Relaxed point defects in ZnAlSbTe (Pmn21)

Each is one defect in a periodic cell, named by the atoms that it adds and removes. Nearby atoms may have rearranged, and its site needn't be the most stable one. Unless it was free, the lattice is the bulk crystal's, which may come from another functional.

Al in place of one Te atom (Al13Sb12Te11Zn12, charge +3), relaxed in r2SCAN:
48
Lattice="0 8.6945 -6.1414 0 8.6945 6.1414 13.0477 0 0" pbc="T T T"
Te 2.201 9.729 -4.559
Te 10.84 9.727 -4.56
Te 6.52 9.768 -4.574
Al 6.515 11.982 -3.101
Zn 2.185 7.52 -3.029
Zn 10.864 7.519 -3.032
Zn 6.525 7.577 -3.033
Al 2.221 11.908 -3.036
Al 10.812 11.902 -3.028
Sb 0.002 3.283 -1.613
Sb 13.04 11.851 -1.556
Sb 4.344 3.301 -1.544
Sb 8.713 3.3 -1.534
Te -0.001 7.672 -1.513
Te 4.342 7.691 -1.476
Te 8.712 7.679 -1.474
Sb 8.651 11.949 -1.532
Sb 4.377 11.954 -1.532
Al 0.004 5.455 -0.1
Zn 4.362 1.233 0.016
Zn 8.677 1.227 0.019
Al 4.446 5.479 -0.036
Al 8.623 5.475 -0.021
Zn 4.387 9.887 0.042
Zn 8.659 9.879 0.033
Al 0.004 14.027 0.008
Al 4.389 14.116 -0.011
Al 8.669 14.115 -0.016
Zn 0.012 9.763 0.096
Zn 13.045 1.607 0.322
Sb 2.144 5.393 1.512
Sb 10.93 5.399 1.541
Sb 2.194 14.205 1.467
Sb 6.531 14.207 1.537
Sb 10.865 14.201 1.466
Sb 6.528 5.515 1.589
Te 2.176 9.801 1.594
Te 6.526 9.805 1.622
Te 10.877 9.813 1.578
Zn 2.506 7.576 2.906
Zn 10.499 7.6 2.876
Zn 6.509 7.616 3.115
Al 2.198 12.055 3.054
Al 6.529 12.052 3.076
Al 10.852 12.054 3.057
Al 0.03 6.037 3.501
Te 4.359 7.675 4.7
Te 8.671 7.676 4.692

Al in place of one Te atom (Al13Sb12Te11Zn12, charge +5), relaxed in r2SCAN:
48
Lattice="0 8.6945 -6.1414 0 8.6945 6.1414 13.0477 0 0" pbc="T T T"
Te 2.202 9.745 -4.552
Te 10.84 9.741 -4.551
Te 6.521 9.781 -4.548
Al 6.52 12.005 -3.126
Zn 2.205 7.579 -2.99
Zn 6.524 7.603 -3.039
Zn 10.849 7.575 -2.987
Al 2.309 11.911 -3.044
Al 10.733 11.907 -3.042
Sb 0.001 3.266 -1.605
Sb 4.383 3.267 -1.521
Sb 8.667 3.27 -1.527
Te 0.004 7.711 -1.513
Te 4.357 7.724 -1.475
Te 8.694 7.722 -1.476
Sb 13.043 11.887 -1.531
Sb 4.419 11.988 -1.52
Sb 8.621 11.988 -1.52
Al 0.003 5.464 -0.151
Al 4.572 5.484 -0.134
Al 8.472 5.482 -0.14
Zn 4.421 9.909 0.02
Zn 8.627 9.909 0.016
Al 4.403 14.145 -0.019
Al 8.645 14.142 -0.015
Zn 4.382 1.232 0.06
Zn 8.657 1.238 0.062
Zn 13.044 1.618 0.343
Zn 0.005 9.597 0.264
Al 13.046 13.771 0.392
Sb 2.214 5.465 1.481
Sb 10.832 5.456 1.475
Sb 2.263 14.24 1.545
Sb 6.523 14.235 1.546
Sb 10.784 14.236 1.547
Sb 6.525 5.568 1.625
Te 6.528 9.814 1.612
Te 2.222 9.883 1.574
Te 10.828 9.875 1.569
Zn 2.666 7.674 2.835
Zn 10.386 7.665 2.834
Al 13.043 5.174 2.872
Al 6.52 12.058 3.035
Al 2.231 12.084 3.116
Al 10.822 12.075 3.111
Zn 6.537 7.674 3.152
Te 4.39 7.711 4.72
Te 8.676 7.709 4.727

Al in place of one Te atom (Al13Sb12Te11Zn12, charge -3), relaxed in r2SCAN:
48
Lattice="0 8.6945 -6.1414 0 8.6945 6.1414 13.0477 0 0" pbc="T T T"
Te 6.517 9.747 -4.537
Te 2.177 9.785 -4.527
Te 10.869 9.794 -4.531
Zn 2.161 7.525 -3.09
Zn 10.879 7.536 -3.091
Al 2.154 12.026 -3.095
Al 6.519 12.019 -3.097
Al 10.883 12.03 -3.096
Zn 6.521 7.519 -3.024
Sb 4.341 3.191 -1.572
Sb 8.682 3.19 -1.572
Sb 4.348 11.99 -1.568
Sb 8.689 11.994 -1.567
Sb 13.033 3.183 -1.523
Te 4.338 7.625 -1.491
Te 8.701 7.634 -1.487
Te 13.044 7.649 -1.494
Sb 13.043 11.971 -1.538
Zn 0.01 0.928 -0.077
Al 13.037 5.378 -0.062
Al 13.045 14.291 -0.147
Zn 4.327 1.113 0.031
Zn 8.715 1.122 0.042
Al 4.317 5.363 -0.033
Al 8.711 5.366 -0.037
Zn 4.313 9.894 -0.013
Zn 8.706 9.901 -0.007
Zn 13.039 9.888 -0.004
Al 4.321 14.138 0.018
Al 8.721 14.147 0.015
Sb 2.169 5.495 1.488
Sb 6.515 5.473 1.477
Sb 10.857 5.501 1.487
Te 2.186 9.738 1.543
Te 10.839 9.741 1.541
Sb 2.132 14.111 1.522
Sb 6.522 14.147 1.524
Sb 10.907 14.119 1.524
Te 6.509 9.723 1.553
Al 2.139 11.949 3.05
Al 6.513 11.948 3.04
Al 10.882 11.954 3.048
Zn 1.893 7.511 3.224
Zn 6.518 7.506 3.161
Zn 11.13 7.521 3.213
Te 4.325 7.623 4.626
Te 8.71 7.639 4.631
Al 13.031 7.696 4.659

Al in place of one Te atom (Al13Sb12Te11Zn12, charge +4, atomic moments summing to 0.4 μB), relaxed in r2SCAN:
48
Lattice="0 8.6945 -6.1414 0 8.6945 6.1414 13.0477 0 0" pbc="T T T"
Te 2.2 9.741 -4.564
Te 10.843 9.737 -4.562
Te 6.523 9.779 -4.557
Al 6.517 11.998 -3.11
Zn 2.193 7.549 -3.027
Zn 10.861 7.545 -3.022
Zn 6.527 7.587 -3.035
Al 2.264 11.903 -3.038
Al 10.769 11.902 -3.038
Sb 0.004 3.287 -1.612
Sb 13.038 11.788 -1.566
Sb 4.359 3.294 -1.53
Sb 8.702 3.296 -1.532
Te 0.005 7.685 -1.521
Te 4.344 7.697 -1.478
Te 8.711 7.692 -1.476
Sb 4.397 11.963 -1.52
Sb 8.635 11.963 -1.522
Al 0.002 5.464 -0.108
Al 4.486 5.483 -0.057
Al 8.559 5.48 -0.062
Zn 4.376 1.242 0.044
Zn 8.67 1.244 0.042
Zn 4.397 9.885 0.033
Zn 8.648 9.884 0.026
Al 4.392 14.129 -0.016
Al 8.656 14.13 -0.019
Al 13.044 13.921 0.091
Zn 0.002 9.686 0.164
Zn 13.044 1.615 0.32
Sb 2.144 5.426 1.527
Sb 10.907 5.422 1.527
Sb 2.204 14.225 1.475
Sb 6.526 14.222 1.538
Sb 10.84 14.224 1.477
Sb 6.526 5.547 1.612
Te 2.193 9.842 1.583
Te 6.527 9.813 1.62
Te 10.854 9.837 1.577
Zn 2.615 7.629 2.86
Zn 10.44 7.626 2.86
Zn 6.528 7.65 3.139
Al 2.213 12.076 3.072
Al 6.526 12.062 3.056
Al 10.848 12.07 3.064
Al 13.044 5.613 3.342
Te 4.383 7.7 4.718
Te 8.675 7.701 4.715

Al in place of one Zn atom (Al25Sb24Te24Zn23, charge +1), relaxed in r2SCAN:
96
Lattice="0 8.6945 -12.2828 0 -8.6945 -12.2828 -13.0477 8.6945 0" pbc="T T T"
Te -2.173 1.055 -22.998
Al -6.522 3.297 -21.527
Al -2.166 3.335 -21.506
Zn -10.888 7.493 -21.461
Sb -8.695 3.238 -20
Sb -4.348 3.236 -19.999
Te -0.001 -1.055 -19.904
Te -8.706 7.647 -19.926
Al -8.701 5.405 -18.459
Al -4.347 5.414 -18.459
Al 0 -3.301 -18.448
Zn -4.346 1.166 -18.414
Zn 0 1.167 -18.402
Zn -8.702 9.86 -18.414
Sb -2.174 -3.233 -16.925
Te -6.522 1.054 -16.859
Sb -10.874 5.46 -16.924
Sb -6.524 5.461 -16.938
Sb -2.175 5.461 -16.923
Te -6.526 9.749 -16.859
Te -2.175 1.06 -16.847
Te -10.874 9.753 -16.847
Zn -6.518 -1.165 -15.359
Al -10.842 3.285 -15.397
Al -6.517 3.291 -15.399
Al -2.18 3.293 -15.379
Zn -6.536 7.531 -15.359
Zn -2.218 7.551 -15.372
Al -10.868 11.986 -15.378
Zn -2.183 -1.16 -15.345
Zn -10.87 7.533 -15.344
Sb -0.001 -5.43 -13.867
Sb -8.687 3.248 -13.861
Sb -4.356 3.24 -13.858
Sb -0.001 3.243 -13.861
Sb -8.693 11.935 -13.858
Te -8.691 -1.062 -13.788
Te -4.355 -1.05 -13.785
Te -0.003 -1.051 -13.786
Te -8.698 7.644 -13.784
Te -4.361 7.636 -13.788
Al 0 -7.553 -12.271
Al -4.356 -3.277 -12.315
Al 0 -3.254 -12.283
Zn -8.665 1.161 -12.313
Zn -4.355 1.166 -12.28
Zn 0.001 1.169 -12.272
Al -8.692 5.416 -12.316
Al -4.357 5.403 -12.315
Al 0 5.374 -12.275
Zn -8.691 9.861 -12.281
Zn -4.383 9.861 -12.314
Al -8.692 14.097 -12.314
Sb -6.523 -3.23 -10.784
Sb -2.182 -3.217 -10.785
Sb -2.184 5.448 -10.783
Sb -10.865 5.477 -10.785
Sb -6.525 5.465 -10.784
Sb -10.864 14.144 -10.782
Te -10.875 1.055 -10.715
Te -6.531 1.059 -10.708
Te -2.18 1.057 -10.718
Te -10.867 9.752 -10.718
Te -6.516 9.755 -10.709
Zn -6.526 -1.161 -9.203
Zn -2.176 -1.147 -9.197
Al -10.883 3.335 -9.223
Al -6.527 3.297 -9.244
Al -2.179 3.28 -9.238
Zn -10.873 7.547 -9.197
Zn -6.523 7.534 -9.203
Zn -2.161 7.491 -9.18
Al -10.869 11.975 -9.238
Sb 0 -5.451 -7.699
Sb -8.701 3.236 -7.715
Sb -4.354 3.239 -7.717
Sb 0 3.239 -7.721
Te -0.001 -1.051 -7.64
Te -4.352 -1.049 -7.644
Te -8.698 7.645 -7.645
Te -4.342 7.647 -7.644
Al -0.001 -3.275 -6.163
Al -8.701 5.414 -6.176
Al -4.347 5.405 -6.175
Zn -4.36 1.166 -6.143
Zn 0.001 1.168 -6.144
Zn -8.688 9.86 -6.142
Sb -6.524 5.46 -4.656
Te -2.178 1.065 -4.584
Sb -10.873 5.457 -4.642
Te -10.87 9.758 -4.582
Al -6.532 3.291 -3.116
Al -2.206 3.286 -3.115
Zn -10.832 7.545 -3.092
Sb -4.361 3.251 -1.579
Te 0 -1.056 -1.506

Te in place of one Sb atom (Al24Sb23Te25Zn24, charge +1), relaxed in r2SCAN:
96
Lattice="0 8.6945 -12.2828 0 -8.6945 -12.2828 -13.0477 8.6945 0" pbc="T T T"
Te -2.161 1.054 -22.989
Al -2.243 3.293 -21.571
Al -6.522 3.288 -21.535
Zn -10.853 7.52 -21.49
Sb -8.689 3.236 -19.997
Sb -4.35 3.232 -19.979
Te -13.046 7.63 -19.944
Te -8.695 7.636 -19.923
Al -8.697 5.401 -18.454
Al -4.364 5.419 -18.461
Al 0 -3.301 -18.444
Zn -0.003 1.048 -18.353
Zn -4.366 1.146 -18.413
Zn -8.681 9.842 -18.418
Sb -2.178 -3.24 -16.931
Te -2.184 1.064 -16.855
Sb -2.192 5.446 -16.928
Sb -10.871 5.455 -16.93
Sb -6.526 5.457 -16.924
Te -10.864 9.759 -16.859
Te -6.527 1.051 -16.849
Te -6.522 9.745 -16.85
Al -10.873 3.289 -15.385
Al -6.526 3.287 -15.384
Al -2.175 3.291 -15.367
Al -10.875 11.984 -15.368
Zn -6.524 -1.166 -15.342
Zn -2.175 -1.173 -15.347
Zn -10.878 7.523 -15.348
Zn -6.525 7.529 -15.342
Zn -2.171 7.536 -15.348
Sb -0.001 -5.455 -13.863
Sb -8.702 3.237 -13.857
Sb -4.355 3.237 -13.856
Sb -0.001 3.239 -13.851
Sb -8.694 11.93 -13.856
Te -8.706 -1.061 -13.783
Te -4.345 -1.055 -13.78
Te -0.002 -1.047 -13.785
Te -8.706 7.64 -13.781
Te -4.343 7.634 -13.783
Zn 0.001 -7.527 -12.293
Al -4.352 -3.293 -12.315
Al 0 -3.289 -12.332
Zn -8.693 1.163 -12.282
Zn -4.35 1.164 -12.276
Zn 0.001 1.164 -12.271
Al -8.697 5.402 -12.315
Al -4.352 5.403 -12.311
Al -0.001 5.405 -12.305
Zn -8.698 9.858 -12.275
Zn -4.353 9.858 -12.281
Al -8.695 14.097 -12.311
Sb -6.52 -3.234 -10.785
Sb -2.162 -3.224 -10.786
Sb -10.887 5.473 -10.785
Sb -6.528 5.461 -10.785
Sb -2.178 5.455 -10.784
Sb -10.87 14.146 -10.786
Te -10.885 1.053 -10.705
Te -6.528 1.053 -10.715
Te -2.175 1.056 -10.713
Te -10.872 9.748 -10.711
Te -6.519 9.748 -10.715
Al -10.806 3.293 -9.289
Al -6.526 3.288 -9.253
Zn -6.526 -1.162 -9.209
Zn -2.193 -1.152 -9.204
Al -2.182 3.288 -9.239
Zn -10.861 7.542 -9.198
Zn -6.524 7.532 -9.208
Zn -2.192 7.525 -9.204
Al -10.866 11.981 -9.239
Te -0.001 -5.451 -7.71
Te -0.004 -1.058 -7.651
Sb -8.698 3.235 -7.699
Sb -4.359 3.236 -7.714
Sb 0 3.237 -7.722
Te -4.355 -1.049 -7.643
Te -8.695 7.645 -7.642
Te -4.353 7.636 -7.64
Al -8.684 5.419 -6.177
Al -4.351 5.401 -6.172
Al 0 -3.216 -6.114
Zn -4.35 1.165 -6.133
Zn 0 1.173 -6.127
Zn -8.698 9.86 -6.133
Te -2.176 1.054 -4.574
Sb -10.856 5.446 -4.644
Sb -6.521 5.456 -4.641
Te -10.872 9.749 -4.573
Al -6.523 3.287 -3.102
Al -2.177 3.289 -3.103
Zn -10.878 7.537 -3.065
Sb -4.347 3.236 -1.574
Te -0.001 -1.06 -1.498

Sb in place of one Te atom (Al24Sb25Te23Zn24, charge -1), relaxed in r2SCAN:
96
Lattice="0 8.6945 -12.2828 0 -8.6945 -12.2828 -13.0477 8.6945 0" pbc="T T T"
Te -2.172 1.058 -22.994
Al -6.524 3.291 -21.52
Al -2.163 3.303 -21.524
Zn -10.883 7.53 -21.494
Sb -8.702 3.231 -19.997
Sb -4.346 3.243 -19.998
Te -0.001 -1.056 -19.918
Te -8.714 7.637 -19.925
Al 0 -3.299 -18.465
Al -8.704 5.4 -18.455
Al -4.34 5.415 -18.451
Zn -4.342 1.166 -18.422
Zn -13.046 9.863 -18.427
Zn -8.702 9.86 -18.422
Sb -2.171 -3.243 -16.925
Te -6.518 1.054 -16.859
Sb -2.165 5.445 -16.927
Sb -10.877 5.453 -16.925
Sb -6.525 5.456 -16.935
Te -6.525 9.748 -16.862
Te -2.171 1.058 -16.849
Te -10.874 9.754 -16.848
Zn -6.524 -1.166 -15.351
Al -10.869 3.283 -15.377
Al -6.524 3.289 -15.391
Al -2.18 3.297 -15.378
Zn -6.524 7.529 -15.351
Zn -2.177 7.529 -15.362
Al -10.868 11.991 -15.376
Zn -2.174 -1.165 -15.349
Zn -10.875 7.53 -15.349
Sb 0 -5.445 -13.851
Sb -8.69 3.239 -13.856
Sb -4.358 3.235 -13.856
Sb -0.001 3.232 -13.852
Sb -8.689 11.93 -13.856
Te -8.698 -1.06 -13.78
Te -4.353 -1.06 -13.783
Te -0.001 -1.059 -13.781
Te -8.696 7.636 -13.783
Te -4.35 7.635 -13.78
Zn 0.001 -7.529 -12.281
Al -4.347 -3.296 -12.306
Al 0 -3.289 -12.289
Zn -8.7 1.163 -12.276
Zn -4.345 1.166 -12.275
Zn -0.001 1.162 -12.263
Al -8.7 5.399 -12.307
Al -4.348 5.401 -12.309
Al 0 5.405 -12.314
Zn -8.701 9.861 -12.275
Zn -4.347 9.858 -12.277
Al -8.7 14.096 -12.309
Sb -6.527 -3.233 -10.781
Sb -2.186 -3.221 -10.779
Sb -2.172 5.448 -10.782
Sb -10.861 5.475 -10.78
Sb -6.52 5.462 -10.782
Sb -10.875 14.144 -10.781
Te -2.188 1.048 -10.718
Te -10.875 1.06 -10.711
Te -6.528 1.056 -10.71
Te -10.859 9.745 -10.72
Te -6.519 9.75 -10.71
Zn -6.526 -1.162 -9.193
Al -10.884 3.304 -9.242
Al -6.523 3.292 -9.237
Al -2.16 3.274 -9.24
Zn -6.526 7.532 -9.193
Zn -2.168 7.529 -9.211
Al -10.887 11.969 -9.239
Zn -2.09 -1.163 -9.142
Zn -10.96 7.535 -9.147
Sb 0 -5.452 -7.701
Te -4.357 -1.059 -7.65
Sb -8.701 3.243 -7.715
Sb -4.345 3.232 -7.715
Sb 0 3.221 -7.693
Te -8.694 7.637 -7.65
Sb 0.001 -1.044 -7.642
Te -4.336 7.638 -7.643
Al 0.001 -3.232 -6.207
Al -8.708 5.417 -6.17
Al -4.344 5.401 -6.173
Zn -13.043 9.765 -6.177
Zn -4.334 1.15 -6.136
Zn -8.707 9.845 -6.132
Sb -6.523 5.456 -4.653
Te -2.172 1.066 -4.563
Sb -10.882 5.445 -4.644
Te -10.872 9.76 -4.561
Al -6.524 3.289 -3.109
Al -2.179 3.283 -3.094
Zn -10.871 7.528 -3.078
Sb -4.358 3.24 -1.573
Te 0 -1.056 -1.501

Zn in place of one Al atom (Al23Sb24Te24Zn25, charge -1), relaxed in r2SCAN:
96
Lattice="0 8.6945 -12.2828 0 -8.6945 -12.2828 -13.0477 8.6945 0" pbc="T T T"
Te -2.18 1.055 -23.015
Al -6.514 3.294 -21.524
Al -2.145 3.281 -21.521
Zn -10.88 7.532 -21.505
Sb -8.7 3.24 -20.01
Sb -4.338 3.245 -20.004
Te -0.003 -1.055 -19.934
Te -8.705 7.64 -19.937
Al 0 -3.288 -18.474
Zn -0.004 1.194 -18.458
Al -8.703 5.407 -18.464
Zn -4.342 1.168 -18.428
Al -4.328 5.406 -18.434
Zn -8.71 9.865 -18.428
Sb -2.144 5.459 -16.963
Sb -2.17 -3.237 -16.938
Te -6.525 1.057 -16.865
Te -2.172 1.067 -16.859
Sb -10.878 5.458 -16.938
Sb -6.53 5.46 -16.943
Te -10.881 9.762 -16.861
Te -6.523 9.752 -16.868
Zn -6.522 -1.166 -15.357
Zn -2.176 -1.156 -15.363
Al -10.875 3.286 -15.396
Al -6.526 3.295 -15.395
Al -2.183 3.329 -15.407
Zn -10.88 7.539 -15.363
Zn -6.528 7.529 -15.357
Zn -2.185 7.499 -15.374
Al -10.865 12.023 -15.408
Sb 0 -5.45 -13.861
Sb -8.699 3.24 -13.866
Sb -4.354 3.241 -13.868
Sb 0 3.247 -13.878
Sb -8.694 11.935 -13.869
Te -8.688 -1.054 -13.789
Te -4.347 -1.056 -13.788
Te -0.003 -1.053 -13.789
Te -8.704 7.637 -13.789
Te -4.358 7.641 -13.791
Zn 0.001 -7.537 -12.291
Al -4.342 -3.289 -12.313
Al 0 -3.285 -12.31
Zn -8.693 1.162 -12.287
Zn -4.35 1.172 -12.287
Zn -0.001 1.177 -12.293
Al -8.706 5.405 -12.314
Al -4.354 5.407 -12.322
Al 0.001 5.408 -12.331
Zn -8.696 9.865 -12.288
Zn -4.352 9.857 -12.288
Al -8.693 14.101 -12.322
Sb -6.523 -3.235 -10.79
Sb -2.174 -3.234 -10.781
Sb -10.873 5.46 -10.782
Sb -6.525 5.46 -10.79
Sb -2.175 5.455 -10.8
Sb -10.872 14.15 -10.799
Te -10.867 1.055 -10.732
Te -6.522 1.062 -10.715
Te -2.178 1.057 -10.729
Te -10.87 9.754 -10.732
Te -6.525 9.756 -10.716
Al -2.172 3.287 -9.256
Al -10.876 11.982 -9.256
Zn -6.517 -1.162 -9.207
Zn -2.137 -1.154 -9.192
Al -10.902 3.281 -9.238
Al -6.532 3.295 -9.24
Zn -10.91 7.543 -9.198
Zn -6.536 7.533 -9.207
Zn -2.173 7.531 -9.223
Sb 0 -5.421 -7.712
Sb -8.709 3.247 -7.722
Sb -4.346 3.239 -7.725
Sb 0 3.239 -7.724
Te -13.046 7.634 -7.651
Te -4.347 7.639 -7.654
Te -4.342 -1.059 -7.649
Te -8.708 7.637 -7.648
Zn 0.001 -3.297 -6.183
Al -8.72 5.407 -6.151
Al -4.344 5.406 -6.181
Zn -13.044 9.827 -6.182
Zn -4.336 1.16 -6.145
Zn -8.706 9.858 -6.146
Sb -10.903 5.461 -4.678
Sb -6.518 5.46 -4.66
Te -2.163 1.054 -4.58
Te -10.878 9.75 -4.581
Al -6.522 3.295 -3.113
Al -2.172 3.285 -3.113
Zn -10.858 7.502 -3.091
Sb -4.348 3.241 -1.583
Te -13.046 7.638 -1.52
